Relaxed structures from a DFT study of these cases:
- bis(ethylcyclopentadienyl)ruthenium adsorbed on a full inhibitor layer of aniline (bound by aniline → C6H6N* + ½ H2; 2.0 per nm²) on bare Co(0001)
- the reaction Ru(EtCp)2 → C14H17Ru* + H* (by C-H scission; Ru(EtCp)2 = bis(ethylcyclopentadienyl)ruthenium) at a full inhibitor layer of aniline (bound by aniline → C6H6N* + ½ H2; 2.0 per nm²) on bare Co(0001)
- the reaction Ru(EtCp)2 → Ru(EtCp)* + EtCp* (Ru(EtCp)2 = bis(ethylcyclopentadienyl)ruthenium) at a full inhibitor layer of aniline (bound by aniline → C6H6N* + ½ H2; 2.0 per nm²) on bare Co(0001)
- the reaction [C6H5N]H* + Ru(EtCp)2 → [C6H5N]Ru(EtCp)* + EtCpH (Ru(EtCp)2 = bis(ethylcyclopentadienyl)ruthenium) at a full inhibitor layer of aniline (bound by aniline → C6H6N* + ½ H2; 2.0 per nm²) on bare Co(0001)
- bis(ethylcyclopentadienyl)ruthenium adsorbed on a full inhibitor layer of aniline (bound by aniline → C6H6N* + ½ H2; 2.0 per nm²), less one molecule per cell, on bare Co(0001)
- the reaction Ru(EtCp)2 → C14H17Ru* + H* (by C-H scission; Ru(EtCp)2 = bis(ethylcyclopentadienyl)ruthenium) at a full inhibitor layer of aniline (bound by aniline → C6H6N* + ½ H2; 2.0 per nm²), less one molecule per cell, on bare Co(0001)
- the reaction Ru(EtCp)2 → Ru(EtCp)* + EtCp* (Ru(EtCp)2 = bis(ethylcyclopentadienyl)ruthenium) at a full inhibitor layer of aniline (bound by aniline → C6H6N* + ½ H2; 2.0 per nm²), less one molecule per cell, on bare Co(0001)
- the reaction [C6H5N]H* + Ru(EtCp)2 → [C6H5N]Ru(EtCp)* + EtCpH (Ru(EtCp)2 = bis(ethylcyclopentadienyl)ruthenium) at a full inhibitor layer of aniline (bound by aniline → C6H6N* + ½ H2; 2.0 per nm²), less one molecule per cell, on bare Co(0001)

They can include metastable forms and reference structures, such as a clean host or a free molecule. Learned potentials proposed many of the starting structures, and made any amorphous part.

A slab (C12Co112H12N2, net moment 199.6 μB), relaxed in r2SCAN+rVV10 with the first 56 atoms held:
138
Lattice="13.0347 0 0 -6.5174 11.2884 0 0 0 22.5" pbc="T T F"
Co 3.724 0.537 6
Co 10.242 0.537 6
Co -0.466 1.344 6
Co 6.052 1.344 6
Co 1.862 2.15 6
Co 8.38 2.15 6
Co 4.19 2.957 6
Co 10.707 2.957 6
Co 0 3.763 6
Co 6.517 3.763 6
Co 2.328 4.569 6
Co 8.845 4.569 6
Co -1.862 5.375 6
Co 4.655 5.375 6
Co 0.465 6.182 6
Co 6.983 6.182 6
Co -3.724 6.988 6
Co 2.793 6.988 6
Co -1.397 7.794 6
Co 5.121 7.794 6
Co 0.931 8.601 6
Co 7.448 8.601 6
Co -3.259 9.407 6
Co 3.259 9.407 6
Co -0.931 10.213 6
Co 5.586 10.213 6
Co -5.121 11.02 6
Co 1.397 11.02 6
Co 5.121 0.269 8.001
Co 11.638 0.269 8.001
Co 0.931 1.075 8.001
Co 7.448 1.075 8.001
Co 3.259 1.881 8.001
Co 9.776 1.881 8.001
Co -0.931 2.688 8.001
Co 5.586 2.688 8.001
Co 1.397 3.494 8.001
Co 7.914 3.494 8.001
Co 3.724 4.3 8.001
Co 10.242 4.3 8.001
Co -0.465 5.107 8.001
Co 6.052 5.107 8.001
Co 1.862 5.913 8.001
Co 8.38 5.913 8.001
Co -2.328 6.719 8.001
Co 4.19 6.719 8.001
Co 0 7.526 8.001
Co 6.517 7.526 8.001
Co -4.19 8.332 8.001
Co 2.328 8.332 8.001
Co -1.862 9.138 8.001
Co 4.655 9.138 8.001
Co 0.466 9.945 8.001
Co 6.983 9.945 8.001
Co -3.724 10.751 8.001
Co 2.793 10.751 8.001
Co 10.259 0.543 10.048
Co 8.392 2.155 10.034
Co 0.02 3.774 10.032
Co 2.346 4.58 10.042
Co 4.674 5.381 10.044
Co 7.012 6.184 10.049
Co -1.397 7.784 10.049
Co 5.112 7.795 10.033
Co -3.251 9.416 10.018
Co 3.255 9.414 10.046
Co 1.403 11.017 10.042
Co 3.74 0.529 10.109
Co 6.033 1.348 10.095
Co -0.446 1.351 10.059
Co 1.877 2.133 10.075
Co 4.197 2.95 10.07
Co 10.71 2.981 10.067
Co 6.52 3.757 10.084
Co 8.868 4.583 10.136
Co -1.86 5.368 10.089
Co 0.476 6.192 10.051
Co -3.726 6.987 10.072
Co 2.796 6.997 10.055
Co 0.929 8.599 10.051
Co 7.441 8.637 10.05
Co -0.924 10.231 10.065
Co 5.6 10.21 10.075
Co -5.141 11.04 10.13
Co 7.465 1.019 11.925
Co -0.891 2.719 11.932
Co 1.437 3.524 11.95
Co 6.474 7.574 11.919
Co -4.205 8.34 11.922
Co -1.849 9.116 11.937
Co 11.66 0.264 11.965
Co 9.824 1.869 11.961
Co 7.941 3.42 12.005
Co 3.742 4.322 11.955
Co -0.412 5.115 11.96
Co 6.047 5.181 11.969
Co 1.877 5.929 11.982
Co -2.327 6.693 12.005
Co 4.178 6.736 11.972
Co 0.001 7.525 11.982
Co 2.318 8.334 11.981
Co 4.619 9.136 11.966
Co 0.458 9.931 11.978
Co -3.736 10.679 11.978
Co 2.799 10.743 11.972
Co 5.152 0.252 12.15
Co 0.91 1.159 12.128
Co 3.336 1.888 12.051
Co 5.608 2.736 12.087
Co 8.325 5.968 12.11
Co 10.312 4.288 12.184
Co 6.945 9.914 12.17
N 4.14 0.957 13.729
N 6.802 2.701 13.752
C 2.851 0.443 13.94
C 7.816 3.613 13.988
C 7.501 5.026 13.955
C -3.868 10.321 14.038
C 1.716 1.337 14.106
H 7.078 1.77 14.08
C 9.198 3.212 14.067
C 8.542 5.986 14.143
C 0.405 0.812 14.192
H 6.474 5.298 14.213
C -3.121 5.556 14.151
C -5.215 9.802 14.16
C 6.706 10.674 14.194
H 4.401 1.723 14.344
H 9.414 2.161 14.271
C 10.235 4.176 14.251
H 1.915 2.358 14.417
H -2.358 6.286 14.418
H -3.028 9.716 14.362
H 8.304 6.963 14.539
H 7.69 8.799 14.544
H -0.394 1.451 14.55
H -1.825 3.871 14.612
H 5.757 10.301 14.562

A slab (C26Co112H30N2Ru, net moment 199.6 μB), relaxed in r2SCAN+rVV10 with the first 56 atoms held:
171
Lattice="13.0347 0 0 -6.5174 11.2884 0 0 0 27.5" pbc="T T F"
Co 3.724 0.537 6
Co 10.242 0.537 6
Co -0.466 1.344 6
Co 6.052 1.344 6
Co 1.862 2.15 6
Co 8.38 2.15 6
Co 4.19 2.957 6
Co 10.707 2.957 6
Co 0 3.763 6
Co 6.517 3.763 6
Co 2.328 4.569 6
Co 8.845 4.569 6
Co -1.862 5.375 6
Co 4.655 5.375 6
Co 0.465 6.182 6
Co 6.983 6.182 6
Co -3.724 6.988 6
Co 2.793 6.988 6
Co -1.397 7.794 6
Co 5.121 7.794 6
Co 0.931 8.601 6
Co 7.448 8.601 6
Co -3.259 9.407 6
Co 3.259 9.407 6
Co -0.931 10.213 6
Co 5.586 10.213 6
Co -5.121 11.02 6
Co 1.397 11.02 6
Co 5.121 0.269 8.001
Co 11.638 0.269 8.001
Co 0.931 1.075 8.001
Co 7.448 1.075 8.001
Co 3.259 1.881 8.001
Co 9.776 1.881 8.001
Co -0.931 2.688 8.001
Co 5.586 2.688 8.001
Co 1.397 3.494 8.001
Co 7.914 3.494 8.001
Co 3.724 4.3 8.001
Co 10.242 4.3 8.001
Co -0.465 5.107 8.001
Co 6.052 5.107 8.001
Co 1.862 5.913 8.001
Co 8.38 5.913 8.001
Co -2.328 6.719 8.001
Co 4.19 6.719 8.001
Co 0 7.526 8.001
Co 6.517 7.526 8.001
Co -4.19 8.332 8.001
Co 2.328 8.332 8.001
Co -1.862 9.138 8.001
Co 4.655 9.138 8.001
Co 0.466 9.945 8.001
Co 6.983 9.945 8.001
Co -3.724 10.751 8.001
Co 2.793 10.751 8.001
Co 0.021 3.774 10.024
Co 6.501 3.752 10.047
Co 2.341 4.579 10.03
Co 4.666 5.384 10.05
Co 0.482 6.212 10.047
Co 7.008 6.175 10.048
Co -1.374 7.797 10.046
Co 5.114 7.795 10.04
Co -3.256 9.413 10.011
Co 1.388 11.028 10.048
Co 3.73 0.527 10.094
Co 10.251 0.563 10.057
Co 6.037 1.345 10.104
Co -0.454 1.356 10.064
Co 1.863 2.124 10.078
Co 8.399 2.134 10.068
Co 4.184 2.942 10.064
Co 10.703 2.971 10.069
Co 8.881 4.581 10.072
Co -1.855 5.374 10.051
Co -3.729 6.994 10.058
Co 2.796 7.011 10.079
Co 0.951 8.61 10.11
Co 7.435 8.624 10.055
Co 3.244 9.408 10.068
Co -0.913 10.231 10.075
Co 5.588 10.21 10.068
Co -5.155 11.034 10.121
Co -0.906 2.727 11.939
Co 1.426 3.503 11.949
Co 7.904 3.538 11.904
Co -0.411 5.116 11.923
Co 1.891 5.894 11.949
Co -2.319 6.72 11.942
Co 6.499 7.505 11.926
Co -4.214 8.323 11.941
Co -1.884 9.13 11.914
Co 2.799 10.799 11.928
Co 11.646 0.271 11.957
Co 7.427 1.096 12.031
Co 3.292 1.885 12.039
Co 3.742 4.301 11.951
Co 6.041 5.125 11.978
Co 4.195 6.718 12.002
Co -0.005 7.524 12.037
Co 4.627 9.14 11.984
Co 0.457 9.961 12.034
Co -3.754 10.676 11.964
Co 5.106 0.247 12.134
Co 0.892 1.124 12.144
Co 9.786 1.952 12.108
Co 5.602 2.699 12.07
Co 10.335 4.35 12.095
Co 8.387 5.924 12.08
Co 6.93 9.885 12.131
Co 2.322 8.335 12.187
H 3.813 8.035 13.013
N 4.045 0.889 13.739
N 6.722 2.133 13.661
C 1.01 8.566 13.704
C 2.782 0.327 13.948
C 7.79 3.036 13.893
C 7.526 4.45 13.881
C -3.866 10.194 14.012
C 1.612 1.164 14.141
C 9.146 2.569 14.078
H 6.492 4.747 14.098
C 9.937 4.933 14.131
C 8.576 5.416 14.092
C -5.186 9.608 14.117
C 0.33 0.576 14.206
C 10.207 3.533 14.159
C 6.697 10.43 14.182
H 4.225 1.726 14.29
H 0.321 6.47 14.267
H -2.997 9.618 14.321
H 1.178 10.758 14.281
H 6.478 1.528 14.442
H 9.297 1.574 14.493
H 1.761 2.185 14.474
H 11.179 3.207 14.514
H -2.328 5.611 14.486
C 0.277 7.534 14.461
H 7.772 8.58 14.454
C 0.726 9.792 14.469
H -0.505 1.166 14.566
H 8.338 6.338 14.612
H 5.769 10.014 14.55
H 3.939 5.829 14.73
H 4.552 8.37 15.071
H 1.714 4.92 15.381
H 2.971 3.687 15.515
C -0.421 8.126 15.561
C -0.149 9.525 15.571
C 3.693 5.696 15.792
Ru 1.737 8.411 15.787
C 2.615 4.633 15.929
C 3.912 8.27 15.935
H -1.491 11.106 15.947
H 4.614 5.34 16.274
H -1.024 7.594 16.281
C 3.351 7.029 16.373
C -0.711 10.559 16.494
H 6.589 0.002 16.722
H 3.708 10.363 16.71
C 3.453 9.317 16.788
H 2.344 4.459 16.973
C 2.528 7.322 17.508
H -2.142 9.342 17.577
C 2.59 8.729 17.763
C -1.294 9.997 17.783
H 1.955 6.606 18.077
H -0.547 9.416 18.329
H -1.647 10.799 18.432
H 2.082 9.254 18.558

A slab (C26Co112H30N2Ru, net moment 199.8 μB), relaxed in r2SCAN+rVV10 with the first 56 atoms held:
171
Lattice="13.0347 0 0 -6.5174 11.2884 0 0 0 27.5" pbc="T T F"
Co 3.724 0.537 6
Co 10.242 0.537 6
Co -0.466 1.344 6
Co 6.052 1.344 6
Co 1.862 2.15 6
Co 8.38 2.15 6
Co 4.19 2.957 6
Co 10.707 2.957 6
Co 0 3.763 6
Co 6.517 3.763 6
Co 2.328 4.569 6
Co 8.845 4.569 6
Co -1.862 5.375 6
Co 4.655 5.375 6
Co 0.465 6.182 6
Co 6.983 6.182 6
Co -3.724 6.988 6
Co 2.793 6.988 6
Co -1.397 7.794 6
Co 5.121 7.794 6
Co 0.931 8.601 6
Co 7.448 8.601 6
Co -3.259 9.407 6
Co 3.259 9.407 6
Co -0.931 10.213 6
Co 5.586 10.213 6
Co -5.121 11.02 6
Co 1.397 11.02 6
Co 5.121 0.269 8.001
Co 11.638 0.269 8.001
Co 0.931 1.075 8.001
Co 7.448 1.075 8.001
Co 3.259 1.881 8.001
Co 9.776 1.881 8.001
Co -0.931 2.688 8.001
Co 5.586 2.688 8.001
Co 1.397 3.494 8.001
Co 7.914 3.494 8.001
Co 3.724 4.3 8.001
Co 10.242 4.3 8.001
Co -0.465 5.107 8.001
Co 6.052 5.107 8.001
Co 1.862 5.913 8.001
Co 8.38 5.913 8.001
Co -2.328 6.719 8.001
Co 4.19 6.719 8.001
Co 0 7.526 8.001
Co 6.517 7.526 8.001
Co -4.19 8.332 8.001
Co 2.328 8.332 8.001
Co -1.862 9.138 8.001
Co 4.655 9.138 8.001
Co 0.466 9.945 8.001
Co 6.983 9.945 8.001
Co -3.724 10.751 8.001
Co 2.793 10.751 8.001
Co 10.254 0.545 10.04
Co 8.386 2.139 10.05
Co 0.03 3.773 10.032
Co 2.346 4.578 10.035
Co -1.38 7.79 10.049
Co 5.113 7.791 10.027
Co -3.254 9.415 10.011
Co 3.735 0.532 10.085
Co -0.451 1.349 10.058
Co 6.045 1.34 10.108
Co 1.866 2.132 10.088
Co 4.191 2.949 10.069
Co 10.71 2.979 10.059
Co 6.512 3.759 10.055
Co 8.876 4.598 10.087
Co -1.853 5.371 10.057
Co 4.666 5.377 10.053
Co 0.484 6.207 10.057
Co 7.009 6.182 10.052
Co -3.731 6.998 10.063
Co 2.79 7.01 10.082
Co 0.94 8.608 10.095
Co 7.436 8.632 10.053
Co 3.239 9.402 10.058
Co -0.918 10.228 10.072
Co 5.592 10.21 10.066
Co -5.149 11.036 10.122
Co 1.388 11.029 10.057
Co -0.892 2.715 11.925
Co 7.952 3.517 11.921
Co -0.435 5.11 11.927
Co 6.481 7.532 11.924
Co -4.217 8.348 11.932
Co -1.887 9.124 11.916
Co 4.621 9.135 11.945
Co 2.803 10.778 11.934
Co 11.661 0.263 11.962
Co 7.436 1.092 12.048
Co 3.318 1.877 12.031
Co 9.821 1.887 11.976
Co 1.423 3.51 12.002
Co 3.753 4.299 11.998
Co 6.048 5.133 11.978
Co 1.897 5.899 11.986
Co -2.33 6.711 11.958
Co 4.196 6.732 11.96
Co -0.011 7.509 12.03
Co 0.449 9.958 12.025
Co -3.742 10.689 11.963
Co 5.122 0.245 12.128
Co 0.903 1.135 12.134
Co 5.625 2.7 12.055
Co 10.31 4.308 12.119
Co 8.363 5.968 12.104
Co 2.332 8.334 12.147
Co 6.935 9.894 12.153
H 2.355 4.574 13.032
N 6.812 2.199 13.644
C 1.019 8.554 13.667
N 4.104 0.899 13.751
C 2.829 0.363 13.948
C 9.157 3.005 13.922
C 7.741 3.246 13.903
C 7.314 4.617 13.921
C -3.847 10.234 14.018
C 1.672 1.225 14.122
H 9.485 1.965 14.076
H 6.246 4.803 14.098
C -5.177 9.674 14.132
C 0.379 0.661 14.204
C 10.099 4.063 14.17
C 9.638 5.408 14.183
C 8.239 5.691 14.155
C 6.722 10.518 14.191
H 1.141 10.76 14.228
H 4.268 1.762 14.267
H 0.475 6.43 14.282
H -2.987 9.646 14.33
H 1.84 2.248 14.445
H 6.487 1.687 14.462
H -1.948 3.826 14.548
H -2.711 6.194 14.491
C 0.427 7.49 14.497
H 7.764 8.657 14.494
C 0.772 9.769 14.462
H -0.441 1.273 14.563
H 7.869 6.617 14.576
H 4.728 8.151 14.628
H 5.791 10.116 14.564
H 4.005 5.616 14.748
C 4.18 8.205 15.562
Ru 1.998 8.438 15.637
H 1.789 4.981 15.696
C -0.155 8.05 15.675
C 0.043 9.462 15.651
C 3.841 5.647 15.833
H 2.962 3.675 15.906
H 4.117 10.4 16.033
C 2.713 4.696 16.203
C 3.624 7.071 16.236
H -1.368 10.924 16.215
H 4.775 5.299 16.296
C 3.848 9.386 16.293
H -0.641 7.491 16.461
C -0.456 10.475 16.632
H 0.277 11.287 16.696
H 2.525 4.689 17.279
C 2.94 7.565 17.393
C 3.083 8.989 17.431
H -1.55 9.179 17.986
C -0.746 9.916 18.018
H 2.409 6.968 18.119
H 2.689 9.649 18.19
H 0.139 9.428 18.431
H -1.054 10.708 18.702

A slab (C26Co112H30N2Ru, net moment 200.1 μB), relaxed in r2SCAN+rVV10 with the first 56 atoms held:
171
Lattice="13.0347 0 0 -6.5174 11.2884 0 0 0 27.5" pbc="T T F"
Co 3.724 0.537 6
Co 10.242 0.537 6
Co -0.466 1.344 6
Co 6.052 1.344 6
Co 1.862 2.15 6
Co 8.38 2.15 6
Co 4.19 2.957 6
Co 10.707 2.957 6
Co 0 3.763 6
Co 6.517 3.763 6
Co 2.328 4.569 6
Co 8.845 4.569 6
Co -1.862 5.375 6
Co 4.655 5.375 6
Co 0.465 6.182 6
Co 6.983 6.182 6
Co -3.724 6.988 6
Co 2.793 6.988 6
Co -1.397 7.794 6
Co 5.121 7.794 6
Co 0.931 8.601 6
Co 7.448 8.601 6
Co -3.259 9.407 6
Co 3.259 9.407 6
Co -0.931 10.213 6
Co 5.586 10.213 6
Co -5.121 11.02 6
Co 1.397 11.02 6
Co 5.121 0.269 8.001
Co 11.638 0.269 8.001
Co 0.931 1.075 8.001
Co 7.448 1.075 8.001
Co 3.259 1.881 8.001
Co 9.776 1.881 8.001
Co -0.931 2.688 8.001
Co 5.586 2.688 8.001
Co 1.397 3.494 8.001
Co 7.914 3.494 8.001
Co 3.724 4.3 8.001
Co 10.242 4.3 8.001
Co -0.465 5.107 8.001
Co 6.052 5.107 8.001
Co 1.862 5.913 8.001
Co 8.38 5.913 8.001
Co -2.328 6.719 8.001
Co 4.19 6.719 8.001
Co 0 7.526 8.001
Co 6.517 7.526 8.001
Co -4.19 8.332 8.001
Co 2.328 8.332 8.001
Co -1.862 9.138 8.001
Co 4.655 9.138 8.001
Co 0.466 9.945 8.001
Co 6.983 9.945 8.001
Co -3.724 10.751 8.001
Co 2.793 10.751 8.001
Co 10.253 0.545 10.049
Co -0.448 1.343 10.046
Co 0.025 3.771 10.023
Co 6.523 3.778 10.019
Co 2.341 4.592 10.031
Co 4.667 5.388 10.029
Co 0.471 6.196 10.046
Co 5.118 7.802 10.032
Co -3.254 9.422 10.045
Co 3.251 9.421 10.045
Co -0.93 10.217 10.038
Co 3.707 0.565 10.098
Co 6.089 1.337 10.055
Co 1.887 2.133 10.114
Co 8.383 2.138 10.098
Co 4.169 2.938 10.068
Co 10.704 2.979 10.056
Co 8.859 4.592 10.135
Co -1.863 5.373 10.08
Co 7.014 6.19 10.065
Co -3.729 6.992 10.092
Co 2.796 7.007 10.055
Co -1.399 7.783 10.051
Co 0.931 8.608 10.055
Co 7.447 8.625 10.063
Co 5.599 10.213 10.075
Co -5.127 11.012 10.107
Co 1.397 11.033 10.072
Co 5.132 0.251 11.937
Co -0.86 2.706 11.906
Co 5.57 2.691 11.902
Co 3.739 4.336 11.939
Co -0.419 5.116 11.949
Co 6.038 5.147 11.941
Co 6.479 7.541 11.932
Co -1.825 9.109 11.941
Co 11.647 0.257 11.974
Co 9.855 1.878 11.977
Co 1.438 3.534 11.95
Co 7.859 3.482 11.99
Co 1.875 5.946 11.966
Co -2.335 6.703 12.009
Co 4.186 6.74 11.968
Co 0.001 7.521 11.985
Co 2.312 8.348 11.99
Co -4.195 8.355 11.96
Co 4.607 9.128 11.958
Co 0.471 9.946 11.983
Co -3.675 10.727 12.026
Co 2.786 10.762 11.973
Co 0.922 1.106 12.053
Co 10.321 4.265 12.125
Co 6.938 9.907 12.116
Co 7.454 1.058 12.165
Co 8.337 5.958 12.189
Co 3.348 1.981 12.388
N 7.238 2.33 13.716
C 9.506 3.187 13.928
C 8.076 3.4 13.977
C -4.599 9.633 14.025
C 2.376 0.799 14.12
C 0.943 1.007 14.128
H 9.847 2.163 14.129
H 6.294 2.524 14.071
C 7.576 4.748 14.1
C -3.671 10.719 14.067
C 6.556 11.186 14.113
N 3.249 1.856 14.226
C 10.398 4.279 14.166
C -3.159 5.609 14.179
H -4.2 8.634 14.211
C 7.03 9.846 14.168
H 12.023 0.083 14.342
H 1.893 3.876 14.309
H 4.369 4.791 14.296
H 6.522 4.884 14.334
C 8.471 5.839 14.276
H -2.641 10.514 14.327
H 0.581 1.979 14.438
H -2.478 6.424 14.424
H -1.619 4.095 14.488
H 6.377 9.043 14.492
H 8.097 6.775 14.671
H 5.777 0.382 14.96
H 1.817 5.429 15.148
C 2.282 4.429 15.169
C 3.788 4.498 15.166
C 5.457 0.763 15.922
Ru 3.998 2.468 16.134
H -0.32 4.987 16.236
H 6.99 2.315 16.347
H 0.308 2.54 16.368
H -2.895 10.842 16.403
C 2.107 3.697 16.481
C 4.251 4.572 16.494
C 6.096 1.79 16.646
C 4.313 0.33 16.68
H 5.224 4.905 16.829
C 0.778 3.279 17.024
C -0.163 4.478 17.189
C 3.197 4.059 17.319
H -1.138 4.162 17.566
H 1.568 0.504 17.661
C 5.34 2.01 17.839
C 4.242 1.089 17.873
H 0.256 5.208 17.885
H 0.916 2.786 17.992
H -4.216 10.341 18.345
H 3.227 3.958 18.396
C 2.028 0.087 18.56
H 5.562 2.746 18.598
C 3.248 0.903 18.975
H 1.282 0.074 19.355
H 2.938 1.881 19.356
H 3.754 0.407 19.812

A slab (C19Co112H20N2Ru, net moment 199.8 μB), relaxed in r2SCAN+rVV10 with the first 56 atoms held:
154
Lattice="13.0347 0 0 -6.5174 11.2884 0 0 0 27.5" pbc="T T F"
Co 3.724 0.537 6
Co 10.242 0.537 6
Co -0.466 1.344 6
Co 6.052 1.344 6
Co 1.862 2.15 6
Co 8.38 2.15 6
Co 4.19 2.957 6
Co 10.707 2.957 6
Co 0 3.763 6
Co 6.517 3.763 6
Co 2.328 4.569 6
Co 8.845 4.569 6
Co -1.862 5.375 6
Co 4.655 5.375 6
Co 0.465 6.182 6
Co 6.983 6.182 6
Co -3.724 6.988 6
Co 2.793 6.988 6
Co -1.397 7.794 6
Co 5.121 7.794 6
Co 0.931 8.601 6
Co 7.448 8.601 6
Co -3.259 9.407 6
Co 3.259 9.407 6
Co -0.931 10.213 6
Co 5.586 10.213 6
Co -5.121 11.02 6
Co 1.397 11.02 6
Co 5.121 0.269 8.001
Co 11.638 0.269 8.001
Co 0.931 1.075 8.001
Co 7.448 1.075 8.001
Co 3.259 1.881 8.001
Co 9.776 1.881 8.001
Co -0.931 2.688 8.001
Co 5.586 2.688 8.001
Co 1.397 3.494 8.001
Co 7.914 3.494 8.001
Co 3.724 4.3 8.001
Co 10.242 4.3 8.001
Co -0.465 5.107 8.001
Co 6.052 5.107 8.001
Co 1.862 5.913 8.001
Co 8.38 5.913 8.001
Co -2.328 6.719 8.001
Co 4.19 6.719 8.001
Co 0 7.526 8.001
Co 6.517 7.526 8.001
Co -4.19 8.332 8.001
Co 2.328 8.332 8.001
Co -1.862 9.138 8.001
Co 4.655 9.138 8.001
Co 0.466 9.945 8.001
Co 6.983 9.945 8.001
Co -3.724 10.751 8.001
Co 2.793 10.751 8.001
Co 1.881 2.158 10.05
Co 0.009 3.764 10.032
Co 4.68 5.403 10.02
Co -1.379 7.79 10.05
Co 5.121 7.816 10.05
Co -3.231 9.421 10.041
Co -0.915 10.22 10.042
Co 10.264 0.543 10.074
Co 3.721 0.558 10.074
Co -0.478 1.334 10.051
Co 6.056 1.359 10.109
Co 8.369 2.138 10.053
Co 4.193 2.953 10.065
Co 10.695 2.988 10.051
Co 6.491 3.761 10.067
Co 2.342 4.571 10.076
Co 8.862 4.598 10.086
Co -1.851 5.378 10.066
Co 0.5 6.186 10.06
Co 7.013 6.192 10.053
Co -3.715 6.99 10.057
Co 2.795 6.984 10.073
Co 0.945 8.607 10.051
Co 7.451 8.636 10.057
Co 3.269 9.413 10.056
Co 5.606 10.242 10.128
Co -5.119 11.002 10.062
Co 1.394 11.04 10.056
Co 0.928 1.058 11.916
Co 9.754 1.891 11.947
Co -0.952 2.707 11.934
Co 7.925 3.525 11.928
Co -0.432 5.123 11.941
Co 6.511 7.546 11.927
Co -4.165 8.335 11.925
Co 5.092 0.214 11.959
Co 1.353 3.506 12.008
Co 3.823 4.35 11.964
Co 6.066 5.141 11.968
Co -2.302 6.729 11.978
Co 4.193 6.738 11.967
Co 0.023 7.513 11.971
Co 2.329 8.333 11.977
Co -1.838 9.123 11.969
Co 4.634 9.137 12.02
Co 0.471 9.936 11.979
Co -3.678 10.729 12
Co 2.749 10.756 11.956
Co 7.402 1.064 12.132
Co 3.3 1.912 12.112
Co 5.585 2.645 12.149
Co 10.288 4.32 12.094
Co 1.897 5.881 12.088
Co 8.382 5.991 12.105
Co 7.018 9.894 12.146
Co 11.582 0.289 12.153
N 1.911 2.195 13.447
N 6.822 2.216 13.689
C 1.064 1.186 13.89
C 9.135 3.103 13.934
C 7.715 3.302 13.915
C 7.252 4.664 13.895
C -4.986 11.103 13.914
C -0.363 1.414 13.964
H 6.175 4.83 14.04
H 9.477 2.079 14.114
Ru 2.71 3.889 14.092
C 10.049 4.191 14.148
C 8.142 5.766 14.144
H -3.914 10.949 14.105
C 11.765 0.334 14.202
H -0.676 2.441 14.162
C 9.543 5.527 14.163
C 7.145 10.024 14.179
C 5.738 10.277 14.153
H 6.432 1.786 14.523
H -2.827 6.327 14.475
H 7.742 6.695 14.53
H 5.063 9.479 14.453
H 10.788 0.518 14.63
H -2.008 4.003 14.573
H -0.304 5.765 14.625
H 1.711 7.296 14.562
H 7.524 9.092 14.579
H 4.298 6.284 14.905
C 3.713 5.47 15.31
H -0.619 7.365 15.295
C -0.057 6.442 15.45
C 1.436 6.728 15.46
H 5.214 3.832 15.613
C 2.302 5.514 15.554
C 4.195 4.183 15.683
C 1.932 4.243 16.114
C 3.095 3.424 16.191
H 1.677 7.376 16.314
H 0.934 3.956 16.409
H -0.392 5.99 16.388
H 3.139 2.407 16.55
